Relaxed structures: P4/mbm YB4(001) on R-3m PdCoO2(0001)

2 cells of YB4(001) on 15 of PdCoO2(0001), with [1-10] along [52-70]; the film is strained by +3.1% and −0.8% in the plane and −0.2% along its normal. The learned potential PET-MAD placed the film on the substrate, for up to three pairs of terminations. DFT then relaxed up to 6 Å on each side of the interface, with the rest of the substrate held and the rest of the film rigid, and the same atoms of each slab alone.

The interface (96 B, 30 Co, 60 O, 30 Pd and 24 Y atoms), relaxed in r2SCAN+rVV10:
240
Lattice="-2.817 9.7584 0 -9.8596 -2.4396 0 0 0 35.84" pbc="T T F"
Pd -9.85 -2.426 6.633
Pd -8.441 0.014 6.633
Pd -5.624 0.014 6.633
Pd -2.807 0.014 6.633
Pd -9.85 2.454 6.633
Pd -7.033 2.454 6.633
Pd -4.216 2.454 6.633
Pd -1.399 2.454 6.633
Pd -11.258 4.893 6.633
Pd -8.441 4.893 6.633
Pd -5.624 4.893 6.633
Pd -2.807 4.893 6.633
Pd -9.85 7.333 6.633
Pd -7.033 7.333 6.633
Pd -4.216 7.333 6.633
O -8.453 0.003 8.698
O -5.636 0.003 8.698
O -2.819 0.003 8.698
O -0.002 0.003 8.698
O -9.862 2.442 8.698
O -7.045 2.442 8.698
O -4.228 2.442 8.698
O -1.411 2.442 8.698
O -11.27 4.882 8.698
O -8.453 4.882 8.698
O -5.636 4.882 8.698
O -2.819 4.882 8.698
O -9.862 7.321 8.698
O -7.045 7.321 8.698
O -4.228 7.321 8.698
Co -8.454 -1.624 9.636
Co -9.863 0.815 9.636
Co -7.046 0.815 9.636
Co -4.229 0.815 9.636
Co -1.412 0.815 9.636
Co -11.271 3.255 9.636
Co -8.454 3.255 9.636
Co -5.637 3.255 9.636
Co -2.82 3.255 9.636
Co -9.863 5.695 9.636
Co -7.046 5.695 9.636
Co -4.229 5.695 9.636
Co -8.454 8.134 9.636
Co -5.637 8.134 9.636
Co -2.82 8.134 9.636
O -9.862 -0.811 10.591
O -7.045 -0.811 10.591
O -4.228 -0.811 10.591
O -8.454 1.628 10.591
O -5.637 1.628 10.591
O -2.82 1.629 10.591
O -9.862 4.068 10.591
O -7.045 4.068 10.591
O -4.228 4.068 10.591
O -1.411 4.068 10.591
O -11.271 6.508 10.591
O -8.454 6.508 10.591
O -5.637 6.508 10.591
O -2.82 6.508 10.591
O -4.228 8.947 10.591
Pd -9.873 -0.824 12.573
Pd -7.05 -0.824 12.568
Pd -4.226 -0.817 12.568
Pd -8.477 1.632 12.576
Pd -5.647 1.633 12.571
Pd -2.845 1.641 12.57
Pd -9.869 4.064 12.599
Pd -7.034 4.07 12.575
Pd -4.231 4.083 12.587
Pd -1.421 4.074 12.587
Pd -11.265 6.49 12.587
Pd -8.445 6.504 12.585
Pd -5.636 6.514 12.587
Pd -2.813 6.511 12.603
Pd -4.221 8.943 12.575
O -7.056 -0.835 14.546
O -2.867 1.65 14.549
O -9.889 -0.838 14.56
O -4.222 -0.822 14.55
O -8.498 1.633 14.565
O -5.655 1.64 14.558
O -9.873 4.054 14.62
O -7.026 4.076 14.566
O -4.237 4.097 14.597
O -1.435 4.081 14.591
O -11.262 6.471 14.595
O -8.43 6.501 14.588
O -5.633 6.519 14.598
O -2.809 6.517 14.633
O -4.221 8.943 14.565
Co -8.486 -0.011 15.485
Co -5.645 -0.001 15.474
Co -2.828 0.014 15.466
Co -7.065 2.445 15.495
Co -4.259 2.447 15.53
Co -1.436 2.43 15.498
Co -8.432 4.872 15.531
Co -5.648 4.893 15.526
Co -9.85 7.306 15.519
Co -7.027 7.338 15.544
Co -4.239 7.346 15.549
Co -2.823 9.751 15.518
Co -9.881 2.408 15.565
Co -11.256 4.879 15.595
Co -2.834 4.888 15.57
O -7.066 0.788 16.442
O -8.434 -1.62 16.479
O -9.925 0.74 16.49
O -4.25 0.791 16.487
O -8.435 3.239 16.549
O -2.841 3.239 16.481
O -5.7 3.264 16.537
O -8.456 8.178 16.5
O -5.634 8.237 16.506
O -2.842 8.163 16.527
O -1.413 0.816 16.64
O -9.751 5.665 16.587
O -7.073 5.694 16.619
O -11.281 3.228 16.742
O -4.223 5.703 16.676
Y -3.104 0.101 18.318
Y -5.727 4.732 18.348
Y -9.405 -1.404 18.409
Y -9.615 3.781 18.35
Y -8.482 7.078 18.363
Y -3.253 7.198 18.439
Y -6.757 1.281 18.5
Y -2.132 3.661 18.476
B -9.37 1.243 19.122
B -4.409 2.43 19.108
B -10.888 6.074 19.111
B -5.872 7.247 19.114
B -7.102 -0.835 20.29
B -5.356 -0.449 20.282
B -10.249 0.275 20.338
B -8.435 0.336 20.336
B -4.819 1.199 20.32
B -1.565 1.446 20.323
B -5.664 2.829 20.34
B -7.355 3.391 20.324
B -7.914 5.081 20.299
B -9.612 5.659 20.33
B -6.744 6.343 20.348
B -10.446 7.283 20.317
B -6.843 8.137 20.312
B -5.026 8.208 20.336
B -3.865 9.479 20.313
B -3.227 2.009 20.358
B -10.34 2.075 20.371
B -8.526 2.141 20.369
B -4.069 3.615 20.366
B -11.211 4.868 20.357
B -3.575 5.247 20.363
B -1.837 5.665 20.368
B -4.925 6.411 20.37
B -12.055 6.474 20.37
B -9.387 1.194 21.561
B -4.461 2.397 21.558
B -10.809 6.083 21.554
B -5.892 7.29 21.553
Y -9.355 -1.412 22.349
Y -3.108 0.134 22.346
Y -6.741 1.145 22.345
Y -8.532 7.332 22.335
Y -2.182 3.664 22.355
Y -9.453 3.799 22.358
Y -5.825 4.679 22.363
Y -3.236 7.252 22.361
B -9.4 1.183 23.179
B -4.473 2.405 23.177
B -10.8 6.07 23.175
B -5.885 7.293 23.176
B -7.101 -0.832 24.362
B -5.362 -0.45 24.36
B -10.259 0.247 24.363
B -8.424 0.327 24.362
B -4.84 1.189 24.362
B -1.56 1.43 24.364
B -3.229 2.013 24.361
B -10.376 2.051 24.362
B -8.542 2.129 24.362
B -5.708 2.805 24.361
B -7.381 3.388 24.361
B -4.1 3.63 24.361
B -11.178 4.848 24.362
B -7.898 5.09 24.364
B -3.579 5.267 24.362
B -1.841 5.649 24.36
B -9.567 5.672 24.361
B -6.738 6.346 24.363
B -4.902 6.426 24.362
B -12.047 6.465 24.361
B -10.439 7.289 24.361
B -6.855 8.15 24.362
B -5.02 8.229 24.362
B -3.86 9.487 24.361
B -9.399 1.189 25.56
B -4.468 2.41 25.559
B -10.806 6.069 25.559
B -5.878 7.288 25.56
Y -9.316 -1.409 26.359
Y -3.155 0.124 26.36
Y -6.762 1.184 26.362
Y -2.176 3.625 26.358
Y -9.494 3.783 26.36
Y -5.795 4.69 26.359
Y -8.514 7.285 26.358
Y -3.241 7.283 26.362
B -9.402 1.188 27.21
B -4.471 2.41 27.21
B -10.809 6.07 27.21
B -5.881 7.287 27.21
B -7.072 -0.825 28.149
B -5.393 -0.459 28.142
B -1.044 -0.242 28.143
B -1.565 1.395 28.148
B -7.382 3.417 28.143
B -7.903 5.055 28.148
B -3.551 5.274 28.149
B -1.872 5.64 28.142
B -10.302 0.192 28.331
B -8.367 0.304 28.334
B -4.884 1.131 28.331
B -3.191 1.945 28.337
B -10.445 2.068 28.334
B -8.501 2.18 28.34
B -5.759 2.86 28.33
B -4.062 3.686 28.341
B -11.222 4.79 28.331
B -9.53 5.605 28.337
B -6.78 6.291 28.331
B -4.846 6.403 28.334
B -12.098 6.519 28.33
B -10.4 7.345 28.341
B -6.924 8.167 28.334
B -4.979 8.279 28.34
B -9.407 1.189 29.263
B -4.477 2.407 29.263
B -10.815 6.066 29.263
B -5.885 7.288 29.263

The strained slab of P4/mbm YB4(001) alone (96 B and 24 Y atoms), relaxed in r2SCAN+rVV10:
120
Lattice="-2.817 9.7584 0 -9.8596 -2.4396 0 0 0 24" pbc="T T F"
Y -9.335 -1.406 6.659
Y -3.136 0.139 6.658
Y -6.762 1.174 6.658
Y -2.184 3.656 6.659
Y -9.475 3.799 6.658
Y -5.814 4.692 6.659
Y -8.522 7.315 6.659
Y -3.241 7.273 6.658
B -9.403 1.196 7.12
B -4.474 2.415 7.119
B -10.812 6.075 7.119
B -5.882 7.295 7.12
B -7.122 -0.837 8.437
B -5.346 -0.432 8.437
B -10.271 0.271 8.423
B -8.448 0.325 8.431
B -4.84 1.201 8.422
B -1.573 1.455 8.438
B -3.242 2.022 8.43
B -10.359 2.065 8.431
B -8.535 2.12 8.422
B -5.705 2.808 8.431
B -7.374 3.375 8.438
B -4.107 3.629 8.422
B -11.178 4.861 8.422
B -7.911 5.115 8.437
B -3.6 5.262 8.438
B -9.581 5.682 8.43
B -1.825 5.667 8.437
B -6.75 6.37 8.423
B -4.926 6.424 8.431
B -12.043 6.467 8.431
B -10.445 7.288 8.422
B -6.837 8.164 8.431
B -5.014 8.219 8.422
B -3.853 9.474 8.438
B -9.403 1.195 9.624
B -4.473 2.415 9.623
B -10.811 6.074 9.623
B -5.882 7.294 9.624
Y -9.334 -1.408 10.415
Y -3.131 0.138 10.415
Y -6.761 1.174 10.414
Y -2.187 3.659 10.413
Y -9.469 3.798 10.415
Y -5.813 4.691 10.415
Y -8.525 7.319 10.413
Y -3.24 7.273 10.414
B -9.403 1.195 11.25
B -4.472 2.415 11.249
B -10.811 6.074 11.249
B -5.882 7.294 11.25
B -7.103 -0.826 12.434
B -5.365 -0.443 12.432
B -10.262 0.253 12.435
B -8.426 0.333 12.433
B -4.842 1.195 12.434
B -1.562 1.437 12.436
B -3.231 2.02 12.433
B -10.379 2.058 12.434
B -8.544 2.136 12.434
B -5.711 2.812 12.433
B -7.384 3.395 12.433
B -4.103 3.636 12.433
B -11.181 4.855 12.434
B -7.901 5.096 12.436
B -3.582 5.273 12.434
B -9.57 5.679 12.433
B -1.844 5.656 12.432
B -6.74 6.352 12.435
B -4.905 6.432 12.433
B -12.049 6.471 12.433
B -10.441 7.295 12.433
B -6.857 8.157 12.434
B -5.023 8.235 12.434
B -3.862 9.494 12.433
B -9.402 1.196 13.632
B -4.471 2.416 13.631
B -10.809 6.076 13.631
B -5.88 7.295 13.632
Y -9.319 -1.402 14.431
Y -3.158 0.13 14.432
Y -6.765 1.191 14.434
Y -2.179 3.632 14.43
Y -9.496 3.79 14.432
Y -5.797 4.697 14.431
Y -8.517 7.291 14.43
Y -3.243 7.29 14.434
B -9.405 1.194 15.282
B -4.473 2.417 15.282
B -10.812 6.076 15.282
B -5.884 7.293 15.282
B -7.075 -0.818 16.221
B -5.396 -0.453 16.214
B -1.046 -0.236 16.215
B -1.567 1.402 16.22
B -7.385 3.424 16.215
B -7.906 5.061 16.22
B -3.554 5.281 16.221
B -1.875 5.646 16.214
B -10.304 0.198 16.403
B -8.37 0.31 16.406
B -4.887 1.138 16.403
B -3.194 1.952 16.409
B -10.448 2.074 16.406
B -8.503 2.187 16.412
B -5.762 2.866 16.402
B -4.064 3.692 16.413
B -11.225 4.797 16.403
B -9.532 5.611 16.409
B -6.783 6.297 16.403
B -4.849 6.409 16.406
B -12.1 6.526 16.402
B -10.403 7.352 16.413
B -6.927 8.174 16.406
B -4.982 8.286 16.412
B -9.409 1.195 17.335
B -4.479 2.414 17.335
B -10.818 6.073 17.335
B -5.888 7.294 17.335

The interface (96 B, 30 Co, 60 O, 30 Pd and 24 Y atoms), relaxed in r2SCAN+rVV10:
240
Lattice="-2.817 9.7584 0 -9.8596 -2.4396 0 0 0 34.56" pbc="T T F"
O -8.45 -1.619 6.526
O -9.859 0.821 6.526
O -7.042 0.821 6.526
O -4.225 0.821 6.526
O -1.408 0.821 6.526
O -11.267 3.26 6.526
O -8.45 3.26 6.526
O -5.633 3.26 6.526
O -2.816 3.26 6.526
O -9.859 5.7 6.526
O -7.042 5.7 6.526
O -4.225 5.7 6.526
O -8.45 8.139 6.526
O -5.633 8.139 6.526
O -2.816 8.139 6.526
Co -9.86 -0.806 7.392
Co -7.043 -0.806 7.392
Co -4.226 -0.806 7.392
Co -8.451 1.634 7.392
Co -5.634 1.634 7.392
Co -2.817 1.634 7.392
Co -9.86 4.073 7.392
Co -7.043 4.073 7.392
Co -4.226 4.073 7.392
Co -1.409 4.073 7.392
Co -11.268 6.513 7.392
Co -8.451 6.513 7.392
Co -5.634 6.513 7.392
Co -2.817 6.513 7.392
Co -4.226 8.953 7.392
O -9.858 -2.432 8.379
O -8.45 0.007 8.379
O -5.633 0.007 8.379
O -2.816 0.007 8.379
O -9.858 2.447 8.379
O -7.041 2.447 8.379
O -4.224 2.447 8.379
O -1.407 2.447 8.379
O -11.267 4.886 8.379
O -8.45 4.886 8.379
O -5.633 4.886 8.379
O -2.816 4.886 8.379
O -9.858 7.326 8.379
O -7.041 7.326 8.379
O -4.224 7.326 8.379
Pd -9.857 -2.437 10.342
Pd -8.448 0.003 10.342
Pd -5.631 0.003 10.342
Pd -2.814 0.003 10.342
Pd -9.857 2.442 10.342
Pd -7.04 2.442 10.342
Pd -4.223 2.442 10.342
Pd -1.406 2.442 10.342
Pd -11.265 4.882 10.342
Pd -8.448 4.882 10.342
Pd -5.631 4.882 10.342
Pd -2.814 4.882 10.342
Pd -9.857 7.321 10.342
Pd -7.04 7.322 10.342
Pd -4.223 7.322 10.342
O -9.854 -2.435 12.33
O -8.454 0 12.335
O -5.638 -0.005 12.333
O -2.82 0.003 12.332
O -9.854 2.445 12.335
O -7.037 2.441 12.341
O -4.231 2.437 12.337
O -1.413 2.443 12.332
O -11.258 4.874 12.327
O -8.431 4.88 12.34
O -5.631 4.881 12.344
O -2.819 4.876 12.335
O -9.859 7.322 12.337
O -7.044 7.318 12.341
O -4.225 7.317 12.336
Co -8.45 -1.623 13.296
Co -9.864 0.813 13.286
Co -7.04 0.81 13.295
Co -4.232 0.811 13.293
Co -1.412 0.82 13.285
Co -5.634 3.248 13.303
Co -2.82 3.246 13.29
Co -11.271 3.251 13.289
Co -8.441 3.253 13.295
Co -9.843 5.698 13.283
Co -7.041 5.7 13.314
Co -4.22 5.697 13.303
Co -8.454 8.126 13.301
Co -5.635 8.135 13.289
Co -2.807 8.127 13.276
O -4.244 -0.81 14.234
O -8.445 1.61 14.246
O -9.861 4.078 14.231
O -4.21 4.057 14.247
O -11.246 6.489 14.233
O -4.2 8.959 14.224
O -9.877 -0.798 14.251
O -7.05 -0.804 14.271
O -5.641 1.61 14.282
O -2.83 1.615 14.276
O -7.028 4.077 14.274
O -1.425 4.064 14.259
O -8.442 6.506 14.302
O -5.625 6.525 14.274
O -2.816 6.504 14.27
Pd -3.587 8.99 16.221
Pd -4.567 -0.736 16.298
Pd -10.213 -0.571 16.337
Pd -8.522 1.579 16.325
Pd -3.976 3.839 16.297
Pd -9.86 3.975 16.275
Pd -10.853 6.323 16.299
Pd -7.165 -0.774 16.381
Pd -2.925 1.409 16.441
Pd -6.646 4.224 16.37
Pd -1.379 4.251 16.366
Pd -2.978 6.447 16.43
Pd -5.687 7.08 16.358
Pd -5.756 1.736 16.453
Pd -8.261 6.302 16.629
B -2.597 -0.586 16.898
B -8.841 -1.807 17.003
B -4.848 5.448 17.118
B -8.238 3.348 17.23
B -11.165 2.952 18.237
B -10.335 1.291 18.252
B -5.826 2.733 18.32
B -3.978 2.861 18.291
B -12.203 6.448 18.266
B -6.869 7.39 18.316
B -7.688 -1.359 18.408
B -4.873 -0.731 18.384
B -3.183 0.115 18.385
B -8.596 2.099 18.43
B -9.483 3.8 18.412
B -5.977 4.685 18.387
B -4.067 4.684 18.427
B -10.337 6.508 18.38
B -5.144 8.191 18.355
B -9.546 -1.443 18.486
B -3.48 7.65 18.501
B -6.512 -0.162 18.558
B -6.972 1.532 18.586
B -2.687 1.739 18.608
B -0.968 2.146 18.561
B -9.012 5.416 18.634
B -7.306 5.81 18.645
B -2.935 5.972 18.573
B -9.958 2.494 19.402
B -5.011 3.691 19.427
B -6.423 8.587 19.44
B -11.349 7.352 19.463
Y -4.888 1.134 20.304
Y -2.355 3.746 20.316
Y -11.247 4.802 20.325
Y -8.704 7.412 20.33
Y -1.314 0.13 20.372
Y -8.593 0.239 20.355
Y -7.635 3.764 20.35
Y -5.059 6.356 20.353
B -9.946 2.505 21.079
B -5.006 3.714 21.089
B -11.339 7.372 21.108
B -6.41 8.605 21.094
B -9.489 -1.504 22.304
B -7.66 -1.429 22.297
B -4.823 -0.74 22.301
B -6.5 -0.162 22.302
B -3.209 0.07 22.295
B -10.315 1.302 22.298
B -7.022 1.531 22.307
B -2.695 1.708 22.304
B -8.699 2.112 22.293
B -0.963 2.103 22.311
B -5.858 2.789 22.3
B -11.162 2.923 22.294
B -4.029 2.87 22.297
B -9.549 3.73 22.29
B -5.963 4.6 22.295
B -4.139 4.673 22.289
B -9.034 5.365 22.303
B -7.301 5.762 22.304
B -2.979 5.935 22.301
B -12.2 6.45 22.309
B -10.368 6.525 22.311
B -6.794 7.396 22.303
B -3.502 7.633 22.298
B -5.178 8.207 22.302
B -9.928 2.517 23.497
B -4.999 3.735 23.497
B -11.337 7.395 23.497
B -6.406 8.616 23.497
Y -1.309 0.112 24.307
Y -8.575 0.239 24.306
Y -4.952 1.13 24.307
Y -2.351 3.693 24.306
Y -7.647 3.772 24.307
Y -11.291 4.79 24.307
Y -5.054 6.338 24.306
Y -8.689 7.353 24.306
B -9.929 2.517 25.106
B -4.999 3.734 25.106
B -11.338 7.394 25.106
B -6.408 8.616 25.106
B -9.476 -1.5 26.304
B -7.659 -1.442 26.312
B -4.819 -0.75 26.305
B -6.495 -0.184 26.302
B -3.224 0.065 26.313
B -10.298 1.308 26.309
B -7.029 1.554 26.301
B -2.717 1.702 26.304
B -8.702 2.121 26.303
B -0.944 2.108 26.301
B -5.863 2.811 26.311
B -11.157 2.91 26.305
B -4.045 2.869 26.304
B -9.562 3.724 26.313
B -5.955 4.599 26.304
B -4.138 4.657 26.312
B -9.056 5.362 26.304
B -7.282 5.768 26.301
B -2.973 5.915 26.302
B -12.201 6.47 26.311
B -10.383 6.528 26.304
B -6.777 7.407 26.309
B -3.508 7.653 26.301
B -5.181 8.22 26.303
B -9.931 2.514 27.632
B -5.001 3.735 27.633
B -11.34 7.395 27.633
B -6.409 8.613 27.632
Y -1.302 0.105 28.077
Y -8.591 0.245 28.079
Y -4.944 1.134 28.076
Y -2.356 3.71 28.077
Y -7.64 3.765 28.077
Y -11.282 4.793 28.076
Y -5.07 6.344 28.079
Y -8.694 7.369 28.077

The strained slab of P4/mbm YB4(001) alone (96 B and 24 Y atoms), relaxed in r2SCAN+rVV10:
120
Lattice="-2.817 9.7584 0 -9.8596 -2.4396 0 0 0 24" pbc="T T F"
B -9.946 2.519 6.668
B -5.016 3.738 6.668
B -11.355 7.398 6.668
B -6.425 8.618 6.668
B -9.575 -1.469 7.595
B -7.637 -1.351 7.588
B -4.899 -0.689 7.595
B -3.183 0.144 7.588
B -10.371 1.235 7.588
B -8.655 2.065 7.594
B -5.916 2.728 7.588
B -3.978 2.847 7.594
B -11.237 2.97 7.595
B -9.522 3.803 7.588
B -6.053 4.63 7.595
B -4.116 4.748 7.588
B -12.255 6.388 7.588
B -10.316 6.506 7.594
B -6.849 7.334 7.588
B -5.134 8.165 7.594
B -6.512 -0.133 7.797
B -7.041 1.51 7.795
B -2.69 1.727 7.795
B -1.003 2.09 7.797
B -9.028 5.387 7.795
B -7.341 5.75 7.797
B -2.991 5.966 7.797
B -3.52 7.609 7.795
B -9.945 2.519 8.694
B -5.016 3.737 8.694
B -11.354 7.397 8.694
B -6.424 8.618 8.694
Y -1.323 0.11 9.593
Y -8.596 0.243 9.593
Y -4.957 1.135 9.594
Y -2.37 3.708 9.594
Y -7.661 3.77 9.593
Y -11.296 4.794 9.594
Y -5.075 6.342 9.593
Y -8.709 7.367 9.594
B -9.945 2.519 10.356
B -5.016 3.739 10.356
B -11.354 7.398 10.356
B -6.424 8.618 10.356
B -9.504 -1.496 11.558
B -7.672 -1.422 11.556
B -4.84 -0.735 11.559
B -6.513 -0.163 11.578
B -3.227 0.078 11.556
B -10.326 1.301 11.557
B -7.04 1.542 11.578
B -2.716 1.711 11.578
B -8.713 2.114 11.559
B -0.976 2.107 11.578
B -5.88 2.8 11.557
B -11.178 2.924 11.559
B -4.049 2.874 11.559
B -9.565 3.738 11.556
B -5.983 4.604 11.558
B -4.151 4.677 11.556
B -9.055 5.371 11.578
B -7.315 5.766 11.578
B -2.991 5.936 11.578
B -12.219 6.46 11.557
B -10.387 6.533 11.559
B -6.804 7.4 11.557
B -3.519 7.641 11.578
B -5.191 8.213 11.559
B -9.944 2.521 12.754
B -5.015 3.74 12.754
B -11.353 7.399 12.754
B -6.422 8.62 12.754
Y -1.325 0.116 13.563
Y -8.591 0.243 13.562
Y -4.969 1.134 13.564
Y -2.367 3.698 13.562
Y -7.663 3.776 13.563
Y -11.307 4.794 13.564
Y -5.07 6.343 13.562
Y -8.705 7.357 13.562
B -9.945 2.521 14.363
B -5.015 3.738 14.362
B -11.354 7.398 14.362
B -6.424 8.62 14.363
B -9.492 -1.496 15.56
B -7.675 -1.438 15.568
B -4.835 -0.746 15.561
B -6.511 -0.18 15.559
B -3.24 0.069 15.569
B -10.314 1.312 15.565
B -7.045 1.558 15.558
B -2.733 1.706 15.56
B -8.718 2.125 15.559
B -0.96 2.112 15.557
B -5.879 2.815 15.568
B -11.173 2.914 15.561
B -4.061 2.873 15.56
B -9.578 3.728 15.569
B -5.971 4.603 15.56
B -4.154 4.661 15.568
B -9.072 5.366 15.56
B -7.298 5.772 15.557
B -2.989 5.92 15.559
B -12.217 6.475 15.568
B -10.399 6.532 15.56
B -6.793 7.411 15.565
B -3.524 7.657 15.558
B -5.197 8.224 15.559
B -9.947 2.518 16.888
B -5.017 3.739 16.89
B -11.356 7.399 16.89
B -6.425 8.617 16.888
Y -1.318 0.11 17.333
Y -8.607 0.249 17.335
Y -4.96 1.138 17.332
Y -2.372 3.714 17.333
Y -7.656 3.769 17.333
Y -11.298 4.797 17.332
Y -5.085 6.348 17.335
Y -8.71 7.373 17.333

The interface (96 B, 30 Co, 60 O, 30 Pd and 24 Y atoms), relaxed in r2SCAN+rVV10:
240
Lattice="-2.817 9.7584 0 -9.8596 -2.4396 0 0 0 36" pbc="T T F"
O -8.45 -1.619 6.575
O -9.859 0.821 6.575
O -7.042 0.821 6.575
O -4.225 0.821 6.575
O -1.408 0.821 6.575
O -11.267 3.26 6.575
O -8.45 3.26 6.575
O -5.633 3.26 6.575
O -2.816 3.26 6.575
O -9.859 5.7 6.575
O -7.042 5.7 6.575
O -4.225 5.7 6.575
O -8.45 8.139 6.575
O -5.633 8.139 6.575
O -2.816 8.139 6.575
Co -9.86 -0.806 7.442
Co -7.043 -0.806 7.442
Co -4.226 -0.806 7.442
Co -8.451 1.634 7.442
Co -5.634 1.634 7.442
Co -2.817 1.634 7.442
Co -9.86 4.073 7.442
Co -7.043 4.073 7.442
Co -4.226 4.073 7.442
Co -1.409 4.073 7.442
Co -11.268 6.513 7.442
Co -8.451 6.513 7.442
Co -5.634 6.513 7.442
Co -2.817 6.513 7.442
Co -4.226 8.953 7.442
O -9.858 -2.432 8.428
O -8.45 0.007 8.428
O -5.633 0.007 8.428
O -2.816 0.007 8.428
O -9.858 2.447 8.428
O -7.041 2.447 8.428
O -4.224 2.447 8.428
O -1.407 2.447 8.428
O -11.267 4.886 8.428
O -8.45 4.886 8.428
O -5.633 4.886 8.428
O -2.816 4.886 8.428
O -9.858 7.326 8.428
O -7.041 7.326 8.428
O -4.224 7.326 8.428
Pd -9.857 -2.437 10.392
Pd -8.448 0.003 10.392
Pd -5.631 0.003 10.392
Pd -2.814 0.003 10.392
Pd -9.857 2.442 10.392
Pd -7.04 2.442 10.392
Pd -4.223 2.442 10.392
Pd -1.406 2.442 10.392
Pd -11.265 4.882 10.392
Pd -8.448 4.882 10.392
Pd -5.631 4.882 10.392
Pd -2.814 4.882 10.392
Pd -9.857 7.321 10.392
Pd -7.04 7.322 10.392
Pd -4.223 7.322 10.392
O -8.443 0.021 12.362
O -5.612 0.004 12.372
O -2.832 0.005 12.359
O -9.857 2.467 12.391
O -7.036 2.471 12.389
O -4.237 2.46 12.391
O -1.418 2.486 12.363
O -11.245 4.879 12.398
O -8.448 4.886 12.407
O -5.629 4.88 12.407
O -2.817 4.9 12.398
O -12.656 7.322 12.358
O -9.838 7.304 12.385
O -7.04 7.298 12.386
O -4.216 7.302 12.374
Co -8.437 -1.629 13.314
Co -9.858 0.837 13.325
Co -7.024 0.844 13.316
Co -4.228 0.816 13.341
Co -1.404 0.842 13.27
Co -8.417 8.132 13.341
Co -5.644 8.131 13.319
Co -2.797 8.138 13.325
Co -11.253 3.266 13.377
Co -8.454 3.27 13.373
Co -5.628 3.263 13.39
Co -2.829 3.288 13.352
Co -9.857 5.69 13.392
Co -7.04 5.691 13.376
Co -4.223 5.692 13.378
O -9.857 -0.79 14.216
O -7.002 -0.787 14.206
O -2.803 1.655 14.237
O -4.237 8.967 14.166
O -4.2 -0.813 14.322
O -8.441 1.625 14.291
O -5.629 1.614 14.327
O -7.047 4.07 14.347
O -1.41 4.066 14.327
O -11.273 6.533 14.331
O -8.448 6.513 14.341
O -5.621 6.522 14.317
O -2.811 6.53 14.325
O -9.855 4.056 14.364
O -4.232 4.067 14.379
Pd -7.278 -1.047 16.16
Pd -2.86 1.079 16.21
Pd -3.952 8.821 16.178
Pd -10.089 -0.873 16.316
Pd -8.257 1.285 16.424
Pd -2.132 3.68 16.427
Pd -5.054 6.399 16.413
Pd -2.297 6.767 16.441
Pd -5.578 1.161 16.544
Pd -7.54 4.184 16.475
Pd -8.416 6.673 16.532
Pd -4.849 3.792 17.102
Pd -10.013 2.959 17.171
Pd -11.374 6.841 17.184
Pd -6.658 8.642 17.153
Y -6.27 -0.935 18.65
Y -7.252 2.57 18.649
Y -2.769 5.197 18.642
Y -6.446 6.093 18.639
Y -9.893 0.11 18.653
Y -3.668 1.62 18.679
Y -9.832 5.257 18.66
Y -3.846 8.658 18.741
B -5.007 3.865 19.234
B -11.365 7.446 19.222
B -9.954 2.692 19.251
B -6.475 8.725 19.25
B -9.779 -1.84 20.491
B -8.181 -1.027 20.474
B -4.59 -0.147 20.532
B -2.767 -0.085 20.508
B -1.594 1.177 20.532
B -10.826 1.734 20.505
B -8.994 1.788 20.517
B -5.387 2.65 20.521
B -10.918 3.532 20.535
B -3.785 3.479 20.526
B -9.078 3.581 20.537
B -6.252 4.257 20.526
B -4.661 5.083 20.517
B -11.739 6.295 20.532
B -10.136 7.113 20.522
B -7.318 7.809 20.538
B -5.502 7.863 20.535
B -7.669 0.614 20.558
B -5.911 1.019 20.581
B -2.116 2.905 20.551
B -7.919 4.833 20.608
B -8.459 6.549 20.616
B -4.156 6.709 20.595
B -2.405 7.114 20.612
B -9.959 2.649 21.703
B -5.018 3.867 21.702
B -11.369 7.53 21.689
B -6.443 8.751 21.707
Y -6.271 -0.971 22.539
Y -9.908 0.043 22.53
Y -3.668 1.598 22.542
Y -7.306 2.607 22.54
Y -2.747 5.13 22.541
Y -10.01 5.255 22.55
Y -6.388 6.14 22.546
Y -3.788 8.706 22.544
B -9.958 2.646 23.333
B -5.026 3.869 23.332
B -11.368 7.538 23.326
B -6.438 8.751 23.335
B -9.788 -1.832 24.524
B -8.18 -1.008 24.524
B -4.596 -0.147 24.525
B -2.762 -0.069 24.525
B -7.659 0.629 24.525
B -5.921 1.012 24.523
B -1.601 1.19 24.524
B -10.817 1.708 24.526
B -8.982 1.788 24.524
B -5.398 2.65 24.525
B -2.118 2.892 24.527
B -10.934 3.513 24.525
B -3.787 3.474 24.524
B -9.1 3.591 24.525
B -6.267 4.267 24.524
B -7.939 4.85 24.524
B -4.659 5.091 24.524
B -11.736 6.31 24.525
B -8.456 6.551 24.527
B -4.138 6.728 24.525
B -10.125 7.134 24.524
B -2.399 7.111 24.523
B -7.296 7.807 24.526
B -5.461 7.887 24.524
B -9.957 2.651 25.723
B -5.026 3.871 25.722
B -11.365 7.531 25.722
B -6.436 8.75 25.723
Y -6.256 -1.012 26.52
Y -9.874 0.053 26.522
Y -3.714 1.585 26.523
Y -7.32 2.646 26.525
Y -2.734 5.087 26.52
Y -10.052 5.245 26.523
Y -6.353 6.152 26.522
Y -3.799 8.745 26.525
B -9.961 2.649 27.373
B -5.029 3.872 27.373
B -11.367 7.531 27.373
B -6.44 8.748 27.373
B -7.631 0.637 28.312
B -5.952 1.002 28.305
B -1.602 1.219 28.306
B -2.123 2.857 28.311
B -7.94 4.879 28.306
B -8.461 6.516 28.311
B -4.109 6.736 28.312
B -2.43 7.101 28.305
B -9.839 -1.778 28.493
B -8.141 -0.952 28.503
B -4.665 -0.13 28.497
B -2.721 -0.018 28.503
B -10.86 1.653 28.494
B -8.926 1.765 28.497
B -5.442 2.592 28.494
B -3.75 3.407 28.5
B -11.003 3.529 28.497
B -9.059 3.642 28.503
B -6.318 4.321 28.493
B -4.62 5.147 28.503
B -11.781 6.252 28.494
B -10.088 7.066 28.5
B -7.339 7.752 28.494
B -5.404 7.864 28.497
B -9.965 2.65 29.426
B -5.035 3.869 29.426
B -11.373 7.528 29.426
B -6.444 8.749 29.426
